Relaxed point defects in Si2GaNaN4 (I-4)

Each is one defect in a periodic cell, named by the atoms that it adds and removes. Nearby atoms may have rearranged, and its site needn't be the most stable one. Unless it was free, the lattice is the bulk crystal's, which may come from another functional.

B in place of one Si atom (BGa12N48Na12Si23, charge -1), loosely relaxed in r2SCAN:
96
Lattice="-4.5622 4.5622 -8.1308 -6.8434 -6.8434 -4.0654 -6.8434 6.8434 4.0654" pbc="T T T"
Si -11.398 -2.229 -12.125
N -12.184 -0.992 -11.16
B -11.409 0.001 -10.165
N -10.406 -0.777 -9.172
N -12.402 0.772 -9.169
N -7.891 0.856 -9.081
Ga -11.392 -2.22 -8.217
Si -13.636 -0.013 -8.202
Si -9.172 0.004 -8.196
Ga -11.411 2.215 -8.22
Ga -15.958 2.283 -8.131
Ga -6.851 2.287 -8.124
N -9.967 -3.326 -7.229
N -8.312 -1.227 -7.236
N -14.491 1.218 -7.245
N -9.972 1.231 -7.215
N -12.83 3.321 -7.227
N -8.29 3.339 -7.188
N -14.519 5.79 -7.183
N -9.977 5.796 -7.193
Si -9.137 -2.279 -6.113
Na -11.411 -0.002 -6.131
Na -6.857 -0.036 -6.098
Si -13.669 2.268 -6.132
Si -9.136 2.273 -6.111
Si -4.56 2.272 -6.097
Na -11.412 4.548 -6.124
Na -15.969 4.578 -6.08
Na -6.826 4.57 -6.124
Si -13.68 6.848 -6.097
Si -9.128 6.842 -6.097
N -8.088 -3.11 -4.998
N -5.626 -1.465 -4.961
N -10.19 -1.431 -5.011
N -12.629 1.432 -5.012
N -8.077 1.433 -5.012
N -14.732 3.104 -5.034
N -10.184 3.121 -5.006
N -5.618 3.118 -5.015
N -12.631 5.991 -5.004
N -8.078 5.981 -5.018
N -10.179 7.677 -4.99
Si -11.408 -2.277 -4.059
Ga -13.687 0.002 -4.066
Ga -9.129 -0.004 -4.061
Ga -4.558 -0.011 -4.054
Si -11.41 2.279 -4.065
Si -6.843 2.28 -4.074
Ga -13.698 4.554 -4.077
Ga -9.125 4.556 -4.07
Si -11.409 6.831 -4.056
Ga -9.064 -4.56 -3.984
Si -6.858 -2.326 -4.004
N -5.999 5.602 -3.152
N -12.255 -1.046 -3.117
N -7.704 -1.047 -3.112
N -10.567 1.055 -3.122
N -5.997 1.057 -3.128
N -12.258 3.502 -3.119
N -7.695 3.499 -3.124
N -10.571 5.603 -3.108
N -12.256 8.061 -3.122
N -10.548 10.169 -3.113
N -6.073 -3.561 -3.033
Na -4.578 -2.291 -2.06
Na -9.098 6.848 -2.079
Na -9.114 -2.297 -2.003
Si -11.412 0.011 -2.017
Si -6.843 0.004 -2.032
Si -2.271 0.021 -2.003
Na -13.692 2.287 -1.994
Na -9.147 2.288 -2.003
Na -4.546 2.301 -2.04
Si -11.416 4.549 -2.005
Si -6.838 4.564 -2.047
N -10.351 -0.837 -0.94
N -5.782 -0.837 -0.95
N -1.225 -0.803 -0.883
N -12.453 0.85 -0.913
N -7.891 0.856 -0.938
N -3.326 0.867 -0.915
N -10.364 3.72 -0.898
N -5.791 3.725 -0.939
N -7.898 5.408 -0.947
N -10.346 8.259 -0.945
Si -9.12 0.004 -0.001
Si -4.563 0.008 -0.004
Ga -6.84 2.292 0.002
Si -9.12 4.569 0.013
Si -9.121 9.121 -0.011
Ga -11.471 2.292 0.091
N -8.272 7.905 0.945
N -8.261 3.347 0.953
N -3.725 3.346 0.954
N -9.95 5.799 0.965
Na -6.843 4.592 2.088

B in place of one Si atom (BGa12N48Na12Si23, charge +1), loosely relaxed in r2SCAN:
96
Lattice="-4.5622 4.5622 -8.1308 -6.8434 -6.8434 -4.0654 -6.8434 6.8434 4.0654" pbc="T T T"
B -11.408 0.011 -9.857
N -10.423 -0.781 -9.052
N -7.936 0.88 -9.113
N -12.39 0.799 -9.046
Si -13.659 -0.014 -8.133
Si -9.152 0.035 -8.141
Ga -15.939 2.276 -8.125
Ga -11.387 2.271 -8.121
Ga -6.881 2.289 -8.11
Si -13.662 4.541 -8.126
Si -9.123 4.561 -8.124
N -9.998 -3.322 -7.237
N -8.295 -1.209 -7.227
N -14.506 1.226 -7.209
N -9.954 1.26 -7.181
N -12.819 3.321 -7.19
N -8.257 3.372 -7.159
N -14.507 5.753 -7.163
N -9.971 5.789 -7.19
Na -6.668 4.725 -6.332
Si -9.174 -2.252 -6.162
Na -11.406 0.017 -6.128
Na -6.804 -0.044 -6.068
Si -13.672 2.272 -6.097
Si -9.112 2.301 -6.089
Si -4.573 2.303 -6.1
Na -11.41 4.575 -6.074
Si -13.685 6.845 -6.077
Si -9.12 6.837 -6.092
Na -15.976 4.603 -5.985
N -8.125 -3.124 -5.088
N -10.199 -1.436 -5.025
N -12.629 1.431 -4.993
N -8.062 1.427 -5.018
N -3.535 1.432 -5.005
N -14.732 3.108 -5.002
N -10.168 3.135 -4.992
N -5.645 3.175 -5.046
N -12.648 6.006 -4.968
N -8.028 5.979 -5.042
N -10.163 7.669 -4.973
N -5.63 -1.552 -4.891
Ga -9.187 -4.439 -4.108
Si -6.979 -2.322 -4.099
Ga -9.13 -0.001 -4.095
Si -11.393 2.276 -4.067
Si -6.852 2.297 -4.088
Si -2.295 2.279 -4.078
Ga -13.683 4.552 -4.064
Ga -9.1 4.562 -4.074
Ga -4.597 4.593 -4.068
Ga -4.553 -0.01 -4.026
Si -11.406 6.838 -4.036
N -7.342 -5.148 -3.181
N -6.355 -3.97 -3.18
N -6.013 1.039 -3.156
N -12.266 -1.061 -3.123
N -7.715 -1.093 -3.116
N -10.536 1.04 -3.146
N -12.241 3.493 -3.11
N -7.692 3.501 -3.121
N -10.575 5.607 -3.073
N -6.016 5.609 -3.098
N -12.257 8.095 -3.134
N -10.526 10.214 -3.104
N -3.125 -1.074 -3.042
Na -4.743 -2.432 -2.26
Si -11.364 -0.026 -2.073
Na -13.696 2.266 -2.064
Na -4.58 2.276 -2.06
Na -9.106 -2.33 -1.954
Si -6.839 -0.015 -2.043
Si -2.273 0.033 -1.992
Na -9.118 2.281 -2.024
Si -11.407 4.519 -1.993
Si -6.861 4.552 -2.02
Na -9.109 6.857 -2.036
N -5.751 -0.871 -0.981
N -12.402 0.852 -1
N -10.338 -0.848 -0.941
N -7.88 0.829 -0.938
N -3.316 0.891 -0.894
N -10.372 3.682 -0.858
N -5.8 3.707 -0.937
N -7.918 5.394 -0.918
N -1.207 -0.723 -0.82
Si -13.549 0.041 -0.022
Ga -11.345 2.16 -0.018
Ga -6.838 2.279 0.013
Si -4.586 4.568 -0.009
Ga -6.849 6.838 -0.004
Si -9.117 4.554 0.052
N -8.302 7.893 0.934
N -8.26 3.329 0.974
N -3.734 3.365 0.955
Na -6.862 4.59 2.125

B in place of one Si atom (BGa12N48Na12Si23, charge +3), loosely relaxed in r2SCAN:
96
Lattice="-4.5622 4.5622 -8.1308 -6.8434 -6.8434 -4.0654 -6.8434 6.8434 4.0654" pbc="T T T"
B -11.423 0.019 -10.179
N -7.988 0.911 -9.137
N -10.82 -0.498 -8.898
N -12.016 0.523 -8.887
Si -9.14 0.176 -8.075
Ga -15.934 2.297 -8.135
Ga -6.868 2.321 -8.135
Si -13.671 4.531 -8.123
Si -9.088 4.581 -8.109
Ga -11.253 2.412 -8.006
N -10.039 -3.305 -7.292
N -8.392 -1.191 -7.333
N -14.432 1.208 -7.265
N -12.787 3.312 -7.197
N -8.237 3.373 -7.151
N -9.939 5.793 -7.162
N -9.96 1.305 -7.098
N -14.556 5.718 -7.139
Na -6.652 4.727 -6.377
Si -9.216 -2.232 -6.208
Na -6.831 -0.049 -6.166
Na -11.407 0.027 -6.062
Si -13.655 2.267 -6.103
Si -4.587 2.312 -6.12
Si -13.721 6.841 -6.081
Si -9.082 6.844 -6.076
Si -9.071 2.333 -6.031
Na -11.4 4.604 -6.028
Na -16.118 4.747 -5.81
N -8.124 -3.093 -5.175
N -14.765 3.125 -5.07
N -5.688 3.155 -5.057
N -10.205 -1.447 -5.034
N -12.638 1.443 -4.978
N -8.054 1.393 -5.003
N -3.551 1.439 -5.037
N -10.149 3.151 -4.967
N -12.678 6.027 -4.961
N -7.983 5.956 -5.032
N -10.133 7.679 -4.968
N -5.644 -1.511 -4.939
Ga -9.215 -4.399 -4.193
Si -6.994 -2.277 -4.175
Ga -9.128 -0.03 -4.074
Ga -4.565 -0.001 -4.057
Si -11.387 2.279 -4.06
Si -6.864 2.262 -4.067
Ga -13.691 4.539 -4.108
Ga -4.743 4.468 -3.977
Ga -9.101 4.554 -4.034
Si -6.837 6.697 -3.966
Si -11.402 6.854 -4.049
N -7.371 -5.151 -3.333
N -6.335 -3.942 -3.332
N -10.525 1.032 -3.155
N -12.26 8.122 -3.17
N -12.258 -1.072 -3.132
N -7.719 -1.146 -3.077
N -3.147 -1.062 -3.066
N -6.015 1.019 -3.146
N -12.253 3.508 -3.134
N -7.683 3.483 -3.096
N -10.57 5.621 -3.09
N -10.523 10.261 -3.083
N -6.007 5.562 -2.999
Na -4.767 -2.402 -2.319
Si -11.339 -0.053 -2.094
Na -13.686 2.256 -2.09
Na -4.586 2.255 -2.057
Si -6.837 -0.026 -2.031
Si -2.281 0.037 -2.029
Na -9.108 2.26 -2.019
Si -11.418 4.536 -2.021
Na -9.098 6.868 -2.038
Si -6.877 4.497 -1.943
Na -8.963 -2.475 -1.749
N -10.306 -0.882 -0.964
N -5.715 -0.852 -0.969
N -12.383 0.832 -1.04
N -1.201 -0.741 -0.877
N -7.876 0.814 -0.917
N -3.296 0.899 -0.901
N -10.387 3.687 -0.886
N -5.79 3.667 -0.887
N -7.925 5.387 -0.897
Si -13.535 0.002 -0.097
Ga -11.298 2.135 -0.106
Si -9.151 9.122 -0.057
Ga -6.84 2.252 0.045
Si -9.142 4.553 0.049
Si -4.566 4.556 0.012
Ga -6.847 6.834 0.007
N -8.316 7.911 0.905
N -8.301 3.309 0.965
N -3.663 3.382 0.993
Na -6.863 4.553 2.07

B in place of one Si atom (BGa12N48Na12Si23, charge +2, atomic moments summing to 0.7 μB), loosely relaxed in r2SCAN:
96
Lattice="-4.5622 4.5622 -8.1308 -6.8434 -6.8434 -4.0654 -6.8434 6.8434 4.0654" pbc="T T T"
N -12.136 -0.889 -11.347
B -11.412 0.01 -10.378
N -7.97 0.893 -9.116
N -10.816 -0.491 -8.995
N -12.005 0.501 -8.985
Si -9.167 0.151 -8.102
Ga -15.946 2.307 -8.139
Ga -6.859 2.309 -8.142
Ga -11.276 2.373 -8.05
Si -13.686 4.551 -8.126
Si -9.096 4.58 -8.112
N -10.015 -3.316 -7.277
N -8.403 -1.205 -7.333
N -14.409 1.207 -7.293
N -12.793 3.318 -7.214
N -8.264 3.345 -7.168
N -9.94 5.795 -7.161
N -9.98 1.282 -7.112
N -14.571 5.743 -7.149
Si -9.187 -2.254 -6.171
Na -6.866 -0.035 -6.183
Na -6.754 4.624 -6.249
Si -13.652 2.269 -6.121
Si -4.575 2.292 -6.118
Si -13.721 6.845 -6.093
Si -9.084 6.842 -6.073
Na -11.407 0.013 -6.04
Si -9.091 2.313 -6.039
Na -11.4 4.592 -6.045
Na -16.13 4.737 -5.856
N -8.094 -3.096 -5.109
N -14.768 3.124 -5.088
N -10.192 -1.45 -5.019
N -5.641 -1.45 -4.983
N -12.64 1.448 -4.987
N -8.065 1.397 -4.992
N -3.529 1.425 -5.041
N -10.158 3.144 -4.969
N -5.664 3.124 -5.036
N -12.67 6.025 -4.982
N -8.006 5.956 -5.012
N -10.138 7.682 -4.975
Ga -9.152 -4.48 -4.128
Si -6.92 -2.271 -4.119
Ga -4.567 0.004 -4.074
Si -11.4 2.285 -4.056
Si -6.859 2.255 -4.058
Ga -13.699 4.544 -4.119
Si -11.402 6.852 -4.059
Si -11.39 -2.29 -4.038
Ga -9.131 -0.034 -4.044
Ga -9.109 4.55 -4.029
Ga -4.699 4.485 -4.013
Si -6.806 6.699 -4.005
N -6.128 -3.654 -3.219
N -12.26 8.102 -3.161
N -12.251 -1.065 -3.123
N -7.717 -1.114 -3.071
N -10.55 1.045 -3.137
N -6.007 1.028 -3.131
N -12.264 3.521 -3.138
N -7.678 3.485 -3.096
N -10.563 5.623 -3.11
N -10.535 10.23 -3.092
N -5.981 5.559 -3.03
Na -4.662 -2.309 -2.201
Si -11.374 -0.026 -2.058
Na -13.686 2.272 -2.059
Na -9.076 6.87 -2.075
Si -6.844 -0.011 -2.022
Si -2.281 0.024 -2.036
Na -9.125 2.27 -2.012
Na -4.57 2.265 -2.045
Si -6.855 4.507 -1.959
Si -11.421 4.561 -2.03
Na -8.963 -2.46 -1.762
N -10.317 -0.869 -0.963
N -12.424 0.841 -0.983
N -5.74 -0.836 -0.95
N -1.218 -0.8 -0.915
N -7.885 0.835 -0.914
N -3.309 0.875 -0.916
N -10.38 3.713 -0.915
N -5.781 3.679 -0.883
N -7.907 5.398 -0.917
Ga -11.369 2.22 -0.054
Si -9.139 9.117 -0.056
Si -13.62 0.006 -0.044
Ga -6.839 2.261 0.041
Si -9.139 4.563 0.02
Ga -6.844 6.839 0.011
N -8.299 7.915 0.915
N -8.305 3.321 0.951
N -3.652 3.364 0.998
N -9.977 5.799 0.957
Na -6.852 4.546 2.051

B in place of one Si atom (BGa12N48Na12Si23, atomic moments summing to 0.7 μB), loosely relaxed in r2SCAN:
96
Lattice="-4.5622 4.5622 -8.1308 -6.8434 -6.8434 -4.0654 -6.8434 6.8434 4.0654" pbc="T T T"
N -12.117 -0.894 -11.216
B -11.407 0.002 -10.055
N -10.412 -0.78 -9.14
N -12.396 0.777 -9.136
N -7.911 0.86 -9.097
Ga -11.405 -2.232 -8.185
Si -13.642 -0.016 -8.182
Si -9.168 0.01 -8.179
Ga -11.407 2.232 -8.181
Ga -15.951 2.275 -8.135
Ga -6.864 2.28 -8.123
Si -18.191 4.592 -8.101
N -9.977 -3.327 -7.233
N -8.306 -1.224 -7.236
N -14.496 1.217 -7.239
N -9.969 1.237 -7.207
N -12.829 3.318 -7.22
N -8.282 3.345 -7.186
N -14.516 5.775 -7.179
N -9.975 5.792 -7.199
Na -6.784 4.614 -6.197
Si -9.15 -2.271 -6.133
Na -11.41 0.001 -6.129
Na -6.842 -0.038 -6.089
Si -13.671 2.265 -6.124
Si -9.131 2.281 -6.107
Si -4.566 2.277 -6.101
Na -15.97 4.582 -6.05
Na -11.411 4.553 -6.115
Si -13.681 6.844 -6.093
Si -9.128 6.837 -6.099
N -8.098 -3.123 -5.03
N -10.19 -1.435 -5.016
N -12.63 1.43 -5.01
N -8.074 1.432 -5.017
N -3.514 1.42 -5.011
N -14.733 3.103 -5.028
N -10.181 3.124 -5.006
N -5.626 3.141 -5.032
N -12.637 5.992 -4.996
N -8.06 5.978 -5.032
N -10.176 7.671 -4.988
N -5.627 -1.491 -4.937
Ga -9.133 0 -4.074
Si -11.406 2.277 -4.07
Si -6.848 2.287 -4.083
Ga -13.692 4.55 -4.078
Ga -9.12 4.556 -4.075
Si -11.409 6.83 -4.053
Ga -9.12 -4.512 -4.036
Si -6.908 -2.312 -4.045
Ga -4.556 -0.007 -4.047
N -6.144 -3.666 -3.086
N -12.261 -1.052 -3.123
N -7.712 -1.062 -3.115
N -10.559 1.052 -3.131
N -6.004 1.052 -3.142
N -12.254 3.499 -3.119
N -7.694 3.501 -3.128
N -10.573 5.602 -3.098
N -6.003 5.603 -3.138
N -12.258 8.069 -3.129
N -10.54 10.177 -3.113
Na -4.628 -2.337 -2.127
Na -4.558 2.292 -2.05
Na -9.103 6.849 -2.068
Na -9.114 -2.309 -1.978
Si -11.397 -0.004 -2.041
Si -6.845 0.001 -2.04
Si -2.273 0.021 -2.003
Na -13.69 2.274 -2.032
Na -9.136 2.289 -2.015
Si -11.414 4.537 -2.004
Si -6.846 4.559 -2.041
N -5.775 -0.853 -0.969
N -10.351 -0.841 -0.942
N -1.222 -0.785 -0.864
N -7.89 0.847 -0.94
N -12.439 0.852 -0.942
N -3.322 0.873 -0.909
N -10.371 3.705 -0.883
N -5.794 3.719 -0.941
N -7.906 5.402 -0.941
Si -9.115 -0.006 -0.005
Si -4.566 0.001 -0.005
Ga -11.416 2.236 0.044
Ga -6.841 2.288 0
Si -9.119 4.563 0.023
Si -4.572 4.566 -0.002
Ga -6.847 6.842 -0.007
Si -9.126 9.118 -0.016
N -8.284 7.897 0.939
N -8.263 3.338 0.956
N -3.728 3.352 0.953
N -9.959 5.787 0.982
Na -6.85 4.586 2.092
